Relaxed structures from a DFT study of TiCp(NMe2)3 adsorbed on hydroxylated α-Al2O3(0001), with 15.3 bridging OH per nm²

They can include metastable forms and reference structures, such as a clean host or a free molecule. Learned potentials proposed many of the starting structures, and made any amorphous part.

The free adsorbate (C11H23N3Ti), relaxed in r2SCAN+rVV10:
38
C11H23N3Ti
Ti 0.265 0.213 0.069
C 2.381 0.356 1.202
C 1.558 1.384 1.725
C 1.323 2.319 0.696
C 1.981 1.866 -0.465
C 2.641 0.653 -0.15
H 2.723 -0.513 1.742
H 1.169 1.425 2.732
H 0.715 3.207 0.768
H 1.974 2.364 -1.422
H 3.216 0.046 -0.832
C -0.524 -1.692 -2.02
N 0.307 -0.536 -1.718
C 1.072 -0.196 -2.898
H -1.204 -1.478 -2.858
H -1.122 -1.98 -1.158
H 0.091 -2.553 -2.324
H 1.724 0.656 -2.727
H 0.408 0.055 -3.739
H 1.693 -1.043 -3.229
C 0.731 -2.478 1.121
N -0.184 -1.359 1.089
C -1.278 -1.551 2.009
H 1.527 -2.352 0.384
H 0.208 -3.417 0.885
H 1.197 -2.609 2.11
H -1.825 -2.48 1.785
H -1.978 -0.719 1.947
H -0.93 -1.634 3.051
C -1.829 2.044 1.262
N -1.415 1.145 0.209
C -2.468 1.018 -0.778
H -1.084 2.103 2.054
H -2.77 1.703 1.719
H -2.012 3.061 0.882
H -2.732 1.997 -1.206
H -2.164 0.364 -1.592
H -3.386 0.609 -0.327

A slab (Al49C11H44N3O84Ti), relaxed in r2SCAN+rVV10 with the first 35 atoms held:
192
Lattice="12.5758 0 0 -6.2879 10.891 0 0 0 31" pbc="T T F"
Al 0.001 0 5
Al 8.085 1.556 5
Al 3.594 3.112 5
Al -0.897 4.668 5
Al 7.187 6.224 5
Al 2.696 7.78 5
Al -1.796 9.335 5
O 11.002 0.59 5.137
O 1.299 1.069 5.137
O 3.871 1.453 5.137
O 6.511 2.146 5.137
O 9.383 2.625 5.137
O -0.621 3.009 5.137
O 2.019 3.702 5.137
O 4.892 4.181 5.137
O 7.464 4.565 5.137
O -2.472 5.258 5.137
O 0.401 5.737 5.137
O 2.972 6.121 5.137
O 5.612 6.814 5.137
O -4.091 7.293 5.137
O -1.519 7.677 5.137
O 1.121 8.369 5.137
O 3.994 8.848 5.137
O 6.565 9.233 5.137
O -3.37 9.925 5.137
O -0.498 10.404 5.137
O 2.074 10.789 5.137
Al 5.391 1.038 6.002
Al 0.899 2.594 6.002
Al 8.984 4.149 6.002
Al 4.492 5.705 6.002
Al 0.001 7.261 6.002
Al -4.49 8.817 6.002
Al 3.594 10.373 6.002
Al 2.696 0.52 6.281
Al 10.78 2.075 6.282
Al 6.289 3.631 6.281
Al 1.797 5.187 6.281
Al -2.694 6.742 6.28
Al 5.39 8.299 6.28
Al 0.899 9.855 6.281
O 4.276 0.066 7.28
O 6.79 0.56 7.28
O 9.598 0.933 7.281
O -0.217 1.621 7.281
O 2.298 2.115 7.278
O 5.107 2.489 7.279
O 7.869 3.177 7.282
O 10.382 3.671 7.278
O 0.615 4.044 7.279
O 3.377 4.733 7.282
O 5.89 5.227 7.278
O 8.7 5.601 7.277
O -1.114 6.289 7.28
O 1.4 6.783 7.278
O 4.208 7.157 7.279
O 6.97 7.845 7.279
O -3.092 8.339 7.277
O -0.283 8.712 7.279
O 2.479 9.402 7.281
O 4.992 9.895 7.278
O -4.774 10.268 7.278
Al 7.189 6.222 8.147
Al -1.794 9.335 8.15
Al 0.001 0 8.15
Al 8.087 1.556 8.156
Al 3.595 3.109 8.152
Al -0.898 4.666 8.151
Al 2.696 7.779 8.15
Al 5.391 1.039 8.612
Al 0.893 2.595 8.613
Al 8.981 4.148 8.613
Al 4.488 5.704 8.611
Al -0.002 7.261 8.61
Al -4.492 8.819 8.608
Al 3.592 10.377 8.613
O 8.363 0.122 9.469
O 11.185 0.475 9.475
O 1.116 0.964 9.463
O 3.872 1.677 9.464
O 6.697 2.034 9.471
O 9.198 2.521 9.472
O -0.626 3.233 9.463
O 2.203 3.587 9.471
O 4.706 4.077 9.467
O 7.461 4.789 9.462
O -2.291 5.149 9.465
O 0.215 5.633 9.464
O 2.971 6.344 9.465
O 5.794 6.702 9.465
O 8.297 7.19 9.462
O -1.521 7.901 9.463
O 1.304 8.257 9.469
O 3.807 8.745 9.465
O 6.565 9.456 9.461
O -3.185 9.814 9.466
O -0.682 10.299 9.466
Al 2.699 0.518 10.384
Al 10.779 2.076 10.411
Al 6.291 3.629 10.387
Al 1.797 5.184 10.388
Al -2.696 6.742 10.383
Al 5.39 8.299 10.377
Al 0.901 9.854 10.386
Al 12.561 0.021 10.718
Al 8.072 1.577 10.731
Al 3.573 3.132 10.725
Al -0.921 4.683 10.719
Al 7.16 6.243 10.714
Al 2.673 7.798 10.721
Al -1.817 9.355 10.72
O 6.932 0.448 11.606
H 4.83 0.597 11.646
O 9.606 1.114 11.592
O -0.414 1.544 11.614
O 2.458 1.995 11.619
H 0.324 2.175 11.634
O 5.115 2.658 11.571
O 7.664 3.103 11.632
O -2.044 3.566 11.612
O 0.624 4.208 11.562
O 3.172 4.654 11.632
O 6.038 5.113 11.609
O 8.698 5.776 11.567
O -1.315 6.217 11.616
O 1.551 6.666 11.615
H -0.566 6.839 11.623
O 4.216 7.328 11.568
O 6.768 7.767 11.624
O -2.944 8.224 11.608
H 7.527 8.376 11.637
O -0.276 8.877 11.569
O 2.273 9.322 11.623
O 5.163 9.773 11.628
H 3.022 9.942 11.647
O -4.761 10.436 11.566
O -2.214 10.877 11.626
H 8.424 3.711 11.653
H 3.927 5.266 11.652
H 2.877 1.683 12.425
H 6.44 4.828 12.433
H 1.955 6.37 12.435
H -2.554 7.948 12.44
H 5.621 9.416 12.394
H 7.299 0.178 12.451
H 9.775 1.385 12.501
H 5.275 2.923 12.476
H -1.706 3.353 12.491
H 0.754 4.485 12.469
H 8.818 6.074 12.469
H 4.374 7.601 12.471
H -0.11 9.136 12.475
H -4.581 10.68 12.474
H 12.375 0.266 13.705
H 1.176 2.505 13.804
H -2.347 5.6 13.767
H -0.187 5.737 13.809
H 2.55 10.601 13.773
H 7.843 1.987 14.057
H 4.218 10.355 14.23
H 9.286 4.245 14.387
C 0.123 0.739 14.619
C -2.45 4.904 14.608
C 3.281 10.79 14.568
C 0.84 1.951 14.668
H 0.865 4.568 14.652
C -0.094 5.086 14.689
N -1.206 4.157 14.757
N 9.695 1.316 14.858
C 8.353 1.869 15.025
Ti 11.201 2.375 15.521
H 8.383 2.839 15.52
H -2.69 5.481 15.515
H 2.934 10.235 15.454
H -0.068 5.753 15.567
H 7.739 1.204 15.651
C -0.194 0.361 15.947
C 0.962 2.329 16.026
H 5.519 10.388 16.246
H 1.431 3.226 16.403
C 0.328 1.344 16.816
N 10.408 2.912 17.206
H -1.262 4.799 17.304
H 9.456 1.067 17.503
H 0.234 1.357 17.891
C -1.703 4.05 17.963
C 9.792 1.934 18.073
H -2.53 4.522 18.515
H 8.92 2.36 18.592
H -0.943 3.767 18.712
H 10.484 1.579 18.856

A slab (Al49C11H44N3O84Ti), relaxed in r2SCAN+rVV10 with the first 35 atoms held:
192
Lattice="12.5758 0 0 -6.2879 10.891 0 0 0 31" pbc="T T F"
Al 0.001 0 5
Al 8.085 1.556 5
Al 3.594 3.112 5
Al -0.897 4.668 5
Al 7.187 6.224 5
Al 2.696 7.78 5
Al -1.796 9.335 5
O 11.002 0.59 5.137
O 1.299 1.069 5.137
O 3.871 1.453 5.137
O 6.511 2.146 5.137
O 9.383 2.625 5.137
O -0.621 3.009 5.137
O 2.019 3.702 5.137
O 4.892 4.181 5.137
O 7.464 4.565 5.137
O -2.472 5.258 5.137
O 0.401 5.737 5.137
O 2.972 6.121 5.137
O 5.612 6.814 5.137
O -4.091 7.293 5.137
O -1.519 7.677 5.137
O 1.121 8.369 5.137
O 3.994 8.848 5.137
O 6.565 9.233 5.137
O -3.37 9.925 5.137
O -0.498 10.404 5.137
O 2.074 10.789 5.137
Al 5.391 1.038 6.002
Al 0.899 2.594 6.002
Al 8.984 4.149 6.002
Al 4.492 5.705 6.002
Al 0.001 7.261 6.002
Al -4.49 8.817 6.002
Al 3.594 10.373 6.002
Al 2.695 0.519 6.282
Al 10.78 2.075 6.28
Al 6.288 3.631 6.281
Al 1.797 5.187 6.281
Al -2.694 6.743 6.281
Al 5.39 8.299 6.281
Al 0.899 9.854 6.281
O 4.274 0.064 7.282
O 6.788 0.558 7.279
O 9.596 0.933 7.278
O -0.217 1.622 7.279
O 2.297 2.115 7.278
O 5.106 2.488 7.28
O 7.867 3.177 7.28
O 10.382 3.67 7.277
O 0.615 4.045 7.278
O 3.377 4.732 7.281
O 5.89 5.226 7.278
O 8.698 5.6 7.278
O -1.115 6.289 7.279
O 1.399 6.783 7.278
O 4.208 7.156 7.279
O 6.97 7.845 7.28
O -3.093 8.339 7.279
O -0.283 8.713 7.279
O 2.478 9.4 7.281
O 4.992 9.894 7.278
O -4.775 10.267 7.279
Al -0.896 4.667 8.148
Al 0 -0.001 8.152
Al 8.085 1.554 8.15
Al 3.593 3.109 8.152
Al 7.186 6.222 8.15
Al 2.697 7.777 8.15
Al -1.796 9.333 8.151
Al 5.384 1.037 8.613
Al 0.895 2.592 8.612
Al 8.979 4.15 8.61
Al 4.489 5.705 8.612
Al -0.001 7.263 8.61
Al -4.496 8.817 8.612
Al 3.59 10.373 8.611
O 8.36 0.12 9.466
O 11.181 0.48 9.464
O 1.107 0.96 9.461
O 3.866 1.673 9.466
O 6.692 2.033 9.469
O 9.194 2.522 9.465
O -0.622 3.233 9.464
O 2.2 3.589 9.469
O 4.703 4.075 9.469
O 7.461 4.787 9.464
O -2.289 5.145 9.464
O 0.214 5.634 9.464
O 2.968 6.342 9.461
O 5.798 6.699 9.466
O 8.299 7.185 9.463
O -1.52 7.9 9.46
O 1.305 8.257 9.47
O 3.806 8.743 9.465
O 6.561 9.454 9.467
O -3.191 9.811 9.475
O -0.685 10.299 9.47
Al 2.686 0.512 10.395
Al 10.778 2.073 10.384
Al 6.286 3.629 10.387
Al 1.797 5.183 10.386
Al -2.693 6.741 10.381
Al 5.388 8.297 10.393
Al 0.901 9.851 10.389
Al 12.548 0.016 10.723
Al 8.058 1.575 10.72
Al 3.569 3.124 10.724
Al -0.923 4.688 10.716
Al 7.168 6.242 10.719
Al 2.676 7.797 10.72
Al -1.816 9.353 10.722
O 6.94 0.44 11.615
O 9.597 1.111 11.578
O -0.43 1.542 11.622
O 2.43 1.995 11.588
H 0.329 2.15 11.645
O 5.112 2.652 11.569
O 7.66 3.098 11.629
O -2.044 3.557 11.613
H 8.414 3.713 11.645
O 0.614 4.224 11.58
O 3.17 4.647 11.633
O 6.046 5.113 11.618
O 8.709 5.765 11.565
O -1.322 6.209 11.624
O 1.556 6.665 11.617
H -0.573 6.829 11.648
O 4.219 7.309 11.552
O 6.77 7.769 11.62
O -2.94 8.216 11.601
H 7.503 8.41 11.616
O -0.274 8.874 11.567
O 2.279 9.318 11.633
O 5.131 9.782 11.604
H 3.037 9.929 11.648
O -4.782 10.449 11.595
O -2.22 10.87 11.638
H 4.816 0.6 11.657
H 3.924 5.261 11.65
H 7.35 0.151 12.434
H 2.76 1.691 12.436
H -1.624 3.272 12.429
H 6.459 4.81 12.431
H 1.974 6.377 12.433
H -2.561 7.913 12.43
H 9.735 1.447 12.464
H 5.275 2.907 12.477
H 0.739 4.573 12.463
H 8.901 5.995 12.474
H 4.407 7.562 12.455
H -0.102 9.115 12.477
H 5.482 9.598 12.483
H -4.685 10.778 12.496
H 7.712 7.909 13.669
H 1.145 2.83 13.789
H -2.869 9.672 13.752
H 4.05 8.602 13.952
H 10.226 0.058 14.064
H 3.256 2.431 14.115
H 5.616 7.789 14.207
H -0.162 1.831 14.388
H 3.851 0.799 14.463
C 0.842 2.182 14.621
C -4.405 8.293 14.57
C 4.907 8.498 14.635
C -3.344 9.223 14.615
N 1.772 1.067 14.748
C 3.139 1.561 14.778
N 5.512 9.796 14.874
C 4.437 10.771 15.027
H 11.092 0.824 15.424
H 0.801 2.791 15.538
Ti -5.287 10.324 15.5
H 4.498 8.065 15.563
H 3.674 10.4 15.729
H 3.436 1.913 15.779
C 7.764 8.03 15.902
C -3.098 9.535 15.974
H 6.955 7.383 16.206
H -2.372 10.242 16.346
C -4.001 8.794 16.769
N 0.436 0.18 17.198
H 1.929 1.646 17.318
H 5.204 9.653 17.484
H -4.075 8.828 17.845
C 1.27 1.071 17.968
C 5.82 10.344 18.061
H 0.661 1.78 18.548
H 11.44 0.141 18.599
H 1.899 0.527 18.695
H 6.358 9.759 18.827

A slab (Al49C11H44N3O84Ti), relaxed in r2SCAN+rVV10 with the first 35 atoms held:
192
Lattice="12.5758 0 0 -6.2879 10.891 0 0 0 31" pbc="T T F"
Al 0.001 0 5
Al 8.085 1.556 5
Al 3.594 3.112 5
Al -0.897 4.668 5
Al 7.187 6.224 5
Al 2.696 7.78 5
Al -1.796 9.335 5
O 11.002 0.59 5.137
O 1.299 1.069 5.137
O 3.871 1.453 5.137
O 6.511 2.146 5.137
O 9.383 2.625 5.137
O -0.621 3.009 5.137
O 2.019 3.702 5.137
O 4.892 4.181 5.137
O 7.464 4.565 5.137
O -2.472 5.258 5.137
O 0.401 5.737 5.137
O 2.972 6.121 5.137
O 5.612 6.814 5.137
O -4.091 7.293 5.137
O -1.519 7.677 5.137
O 1.121 8.369 5.137
O 3.994 8.848 5.137
O 6.565 9.233 5.137
O -3.37 9.925 5.137
O -0.498 10.404 5.137
O 2.074 10.789 5.137
Al 5.391 1.038 6.002
Al 0.899 2.594 6.002
Al 8.984 4.149 6.002
Al 4.492 5.705 6.002
Al 0.001 7.261 6.002
Al -4.49 8.817 6.002
Al 3.594 10.373 6.002
Al 2.696 0.519 6.281
Al 10.78 2.075 6.281
Al 6.289 3.631 6.281
Al 1.797 5.187 6.281
Al -2.694 6.743 6.281
Al 5.391 8.298 6.282
Al 0.899 9.854 6.281
O 4.276 0.064 7.28
O 6.789 0.558 7.278
O 9.598 0.933 7.279
O -0.216 1.621 7.281
O 2.296 2.116 7.277
O 5.107 2.488 7.278
O 7.868 3.177 7.281
O 10.382 3.67 7.278
O 0.615 4.045 7.279
O 3.376 4.732 7.281
O 5.89 5.227 7.279
O 8.699 5.6 7.279
O -1.114 6.288 7.279
O 1.4 6.782 7.279
O 4.208 7.155 7.28
O 6.97 7.845 7.282
O -3.092 8.338 7.278
O -0.282 8.712 7.279
O 2.479 9.4 7.281
O 4.993 9.894 7.279
O -4.775 10.268 7.28
Al -0.897 4.666 8.148
Al 0.002 0 8.153
Al 8.085 1.553 8.15
Al 3.594 3.109 8.15
Al 7.187 6.222 8.153
Al 2.697 7.778 8.152
Al -1.795 9.333 8.151
Al 5.385 1.038 8.612
Al 0.896 2.593 8.611
Al 8.979 4.15 8.611
Al 4.488 5.705 8.612
Al -0.001 7.261 8.611
Al -4.493 8.818 8.613
Al 3.593 10.373 8.612
O 8.363 0.12 9.465
O 11.186 0.478 9.468
O 1.112 0.964 9.467
O 3.862 1.673 9.457
O 6.697 2.031 9.466
O 9.196 2.521 9.467
O -0.624 3.232 9.463
O 2.199 3.59 9.473
O 4.703 4.075 9.463
O 7.461 4.788 9.466
O -2.289 5.146 9.465
O 0.214 5.632 9.465
O 2.97 6.342 9.468
O 5.795 6.701 9.471
O 8.297 7.187 9.467
O -1.518 7.9 9.461
O 1.305 8.256 9.47
O 3.807 8.742 9.466
O 6.566 9.455 9.467
O -3.186 9.811 9.471
O -0.681 10.3 9.466
Al 2.694 0.513 10.399
Al 10.779 2.072 10.385
Al 6.286 3.628 10.386
Al 1.796 5.184 10.393
Al -2.694 6.741 10.382
Al 5.39 8.298 10.388
Al 0.901 9.852 10.385
Al 12.563 0.018 10.725
Al 8.062 1.577 10.721
Al 3.571 3.122 10.719
Al -0.923 4.688 10.715
Al 7.163 6.244 10.727
Al 2.674 7.797 10.724
Al -1.815 9.356 10.721
O 5.116 2.641 11.539
O 6.951 0.439 11.621
O 9.604 1.105 11.575
O -0.415 1.55 11.621
O 2.451 1.999 11.613
H 0.341 2.162 11.6
O 7.66 3.097 11.632
O -2.048 3.557 11.607
O 0.613 4.219 11.576
O 3.179 4.648 11.633
O 6.035 5.11 11.61
H 3.935 5.261 11.644
O 8.705 5.767 11.569
O -1.32 6.208 11.626
O 1.548 6.666 11.612
H -0.566 6.821 11.646
O 4.215 7.324 11.572
O 6.764 7.769 11.632
O -2.932 8.215 11.607
H 7.511 8.392 11.648
O -0.274 8.879 11.571
O 2.277 9.32 11.63
O 5.131 9.785 11.598
H 3.035 9.929 11.646
O -4.767 10.448 11.588
O -2.214 10.874 11.627
H 4.817 0.61 11.651
H 8.411 3.715 11.651
H 7.391 0.131 12.418
H -1.657 3.296 12.444
H 6.416 4.812 12.439
H -2.506 7.913 12.413
H 5.505 9.522 12.442
H 9.75 1.401 12.473
H 2.818 1.705 12.454
H 5.262 2.844 12.462
H 0.714 4.512 12.482
H 8.875 6.028 12.473
H 1.926 6.391 12.45
H 4.383 7.588 12.476
H -0.116 9.158 12.473
H -4.593 10.738 12.492
H 0.317 2.224 13.688
H 2.388 3.904 13.668
H -3.804 8.92 13.859
H 6.723 9.448 13.955
H 6.001 3.094 14.084
H 5.918 0.664 14.166
H 12.415 0.185 14.336
H 4.454 3.957 14.262
H -2.473 9.934 14.375
C 0.787 2.65 14.563
C 1.885 3.537 14.555
C -3.48 9.615 14.642
C 5.119 3.231 14.731
C -5.766 10.289 14.658
N -4.39 10.755 14.7
N 4.461 1.962 14.982
C 5.481 0.931 15.139
Ti 2.655 1.478 15.523
H 5.071 0.035 15.602
H -3.44 9.068 15.597
H 6.461 9.908 15.631
H 5.51 3.673 15.661
H 6.296 1.287 15.785
C 0.479 2.347 15.911
C 2.249 3.789 15.903
H 3.069 4.406 16.237
H -0.286 1.665 16.253
C 1.378 3.057 16.739
N 3.114 0.704 17.241
H -4.752 10.215 17.274
H 4.709 2.014 17.61
H 1.412 3.02 17.817
C -4.093 10.746 17.961
C 4.017 1.369 18.152
H -3.552 9.997 18.558
H 1.564 0.427 18.664
H 4.606 0.637 18.725
H 3.481 1.99 18.89

A slab (Al49C11H44N3O84Ti), relaxed in r2SCAN+rVV10 with the first 35 atoms held:
192
Lattice="12.5758 0 0 -6.2879 10.891 0 0 0 31" pbc="T T F"
Al 0.001 0 5
Al 8.085 1.556 5
Al 3.594 3.112 5
Al -0.897 4.668 5
Al 7.187 6.224 5
Al 2.696 7.78 5
Al -1.796 9.335 5
O 11.002 0.59 5.137
O 1.299 1.069 5.137
O 3.871 1.453 5.137
O 6.511 2.146 5.137
O 9.383 2.625 5.137
O -0.621 3.009 5.137
O 2.019 3.702 5.137
O 4.892 4.181 5.137
O 7.464 4.565 5.137
O -2.472 5.258 5.137
O 0.401 5.737 5.137
O 2.972 6.121 5.137
O 5.612 6.814 5.137
O -4.091 7.293 5.137
O -1.519 7.677 5.137
O 1.121 8.369 5.137
O 3.994 8.848 5.137
O 6.565 9.233 5.137
O -3.37 9.925 5.137
O -0.498 10.404 5.137
O 2.074 10.789 5.137
Al 5.391 1.038 6.002
Al 0.899 2.594 6.002
Al 8.984 4.149 6.002
Al 4.492 5.705 6.002
Al 0.001 7.261 6.002
Al -4.49 8.817 6.002
Al 3.594 10.373 6.002
Al 2.696 0.519 6.28
Al 10.78 2.075 6.28
Al 6.289 3.632 6.281
Al 1.797 5.187 6.282
Al -2.694 6.742 6.281
Al 5.39 8.298 6.281
Al 0.899 9.854 6.281
O 4.277 0.066 7.279
O 6.79 0.56 7.278
O 9.598 0.933 7.278
O -0.216 1.621 7.279
O 2.298 2.115 7.278
O 5.107 2.49 7.278
O 7.868 3.178 7.281
O 10.381 3.671 7.277
O 0.615 4.044 7.277
O 3.376 4.733 7.282
O 5.89 5.226 7.278
O 8.698 5.601 7.278
O -1.115 6.289 7.282
O 1.398 6.782 7.28
O 4.206 7.155 7.281
O 6.97 7.845 7.28
O -3.091 8.338 7.278
O -0.282 8.712 7.278
O 2.478 9.4 7.282
O 4.992 9.893 7.278
O -4.774 10.268 7.278
Al 8.088 1.555 8.15
Al -0.897 4.665 8.15
Al 7.186 6.222 8.149
Al -1.792 9.335 8.148
Al -6.286 10.89 8.149
Al 3.594 3.111 8.151
Al 2.694 7.777 8.157
Al 5.39 1.041 8.609
Al 0.897 2.596 8.611
Al 8.98 4.151 8.61
Al 4.484 5.707 8.615
Al -0.001 7.256 8.614
Al -4.492 8.817 8.61
Al 3.591 10.37 8.611
O 8.362 0.124 9.463
O 11.184 0.476 9.467
O 1.113 0.963 9.461
O 3.872 1.677 9.459
O 6.695 2.035 9.47
O 9.197 2.521 9.465
O -0.627 3.229 9.458
O 2.201 3.589 9.473
O 4.707 4.077 9.467
O 7.464 4.789 9.467
O -2.294 5.144 9.469
O 0.214 5.623 9.464
O 2.964 6.342 9.472
O 5.798 6.7 9.464
O 8.3 7.189 9.465
O -1.517 7.903 9.467
O 1.299 8.257 9.473
O 3.805 8.74 9.467
O 6.564 9.455 9.462
O -3.184 9.814 9.463
O -0.681 10.304 9.465
Al 2.698 0.518 10.378
Al 10.78 2.073 10.382
Al 6.29 3.631 10.388
Al 1.792 5.181 10.416
Al -2.693 6.742 10.389
Al 5.39 8.297 10.383
Al 0.903 9.854 10.382
Al 12.557 0.018 10.719
Al 8.064 1.58 10.72
Al 3.574 3.134 10.719
Al -0.919 4.682 10.716
Al 7.164 6.244 10.719
Al 2.67 7.79 10.735
Al -1.819 9.355 10.716
O 6.951 0.445 11.622
H 4.82 0.608 11.643
O 9.606 1.106 11.573
O -0.414 1.546 11.613
O 2.457 1.992 11.602
H 0.333 2.171 11.619
O 5.115 2.653 11.568
O 7.665 3.1 11.63
O -2.045 3.557 11.614
O 0.611 4.208 11.577
O 3.171 4.646 11.635
O 6.042 5.112 11.616
H 3.914 5.272 11.65
O 8.701 5.78 11.589
O -1.314 6.214 11.602
O 1.529 6.669 11.603
H -0.545 6.81 11.611
O 4.223 7.317 11.557
O 6.762 7.766 11.626
O -2.947 8.228 11.606
H 7.514 8.383 11.646
O -0.284 8.907 11.599
O 2.28 9.329 11.615
O 5.14 9.781 11.607
H 3.041 9.934 11.63
O -4.765 10.433 11.563
O -2.216 10.878 11.625
H 8.417 3.715 11.657
H 7.394 0.156 12.424
H 2.877 1.694 12.412
H -1.633 3.275 12.435
H 6.455 4.823 12.433
H -0.184 9.34 12.448
H 5.523 9.489 12.437
H 9.759 1.398 12.472
H 5.277 2.922 12.472
H 0.715 4.391 12.517
H 8.814 6.124 12.476
H 1.757 6.417 12.505
H 4.44 7.494 12.471
H -2.58 7.97 12.455
H -4.589 10.679 12.47
H -0.742 7.574 13.693
H 2.805 8.071 13.743
H -2.093 5.322 13.824
H -0.789 2.1 13.892
H 1.384 2.192 13.861
H 3.789 5.791 14.096
H 1.159 8.356 14.24
H 2.329 3.573 14.389
C -1.053 7.101 14.612
C 2.096 7.912 14.563
C 1.495 2.928 14.666
H -1.819 3.292 14.729
C -1.776 5.893 14.685
C -0.866 2.765 14.765
N 0.256 3.684 14.811
N 1.951 6.505 14.888
C 3.284 5.934 15.062
H 2.475 8.479 15.429
H 1.756 2.39 15.591
H 3.239 4.973 15.574
Ti 0.434 5.473 15.556
H -0.888 2.109 15.652
H 3.91 6.601 15.674
C -0.738 7.507 15.933
C -1.902 5.545 16.05
H -0.165 8.377 16.216
H -2.372 4.657 16.446
C -1.266 6.545 16.821
N 1.211 4.95 17.253
H 0.279 3.077 17.371
H 2.192 6.783 17.529
H -1.177 6.555 17.896
C 0.723 3.83 18.023
C 1.837 5.931 18.111
H 1.537 3.356 18.591
H 2.696 5.497 18.644
H -0.041 4.135 18.759
H 1.144 6.311 18.881

The free adsorbate (C11H23N3Ti), relaxed in r2SCAN+rVV10:
38
C11H23N3Ti
Ti 0.29 -0.178 -0.083
C 1.934 -1.482 1.047
C 2.62 -0.399 0.447
C 2.543 -0.558 -0.953
C 1.801 -1.725 -1.221
C 1.425 -2.3 0.018
H 1.802 -1.637 2.107
H 3.093 0.415 0.976
H 2.946 0.111 -1.696
H 1.565 -2.102 -2.203
H 0.83 -3.19 0.15
C -2.607 -0.684 -0.319
N -1.283 -1.113 -0.742
C -1.432 -2.262 -1.609
H -3.222 -0.387 -1.183
H -2.547 0.158 0.367
H -3.145 -1.504 0.183
H -0.473 -2.645 -1.946
H -2.024 -2.01 -2.502
H -1.967 -3.079 -1.099
C -0.844 -0.565 2.583
N -0.395 0.414 1.619
C -0.287 1.724 2.214
H -0.942 -1.55 2.121
H -1.827 -0.291 2.994
H -0.153 -0.655 3.437
H -1.249 2.041 2.647
H 0.013 2.457 1.466
H 0.449 1.745 3.033
C 1.502 2.466 -1.098
N 0.399 1.549 -0.934
C -0.809 2.134 -1.483
H 2.407 2.099 -0.618
H 1.264 3.444 -0.652
H 1.724 2.651 -2.16
H -0.682 2.38 -2.548
H -1.654 1.454 -1.397
H -1.067 3.07 -0.964
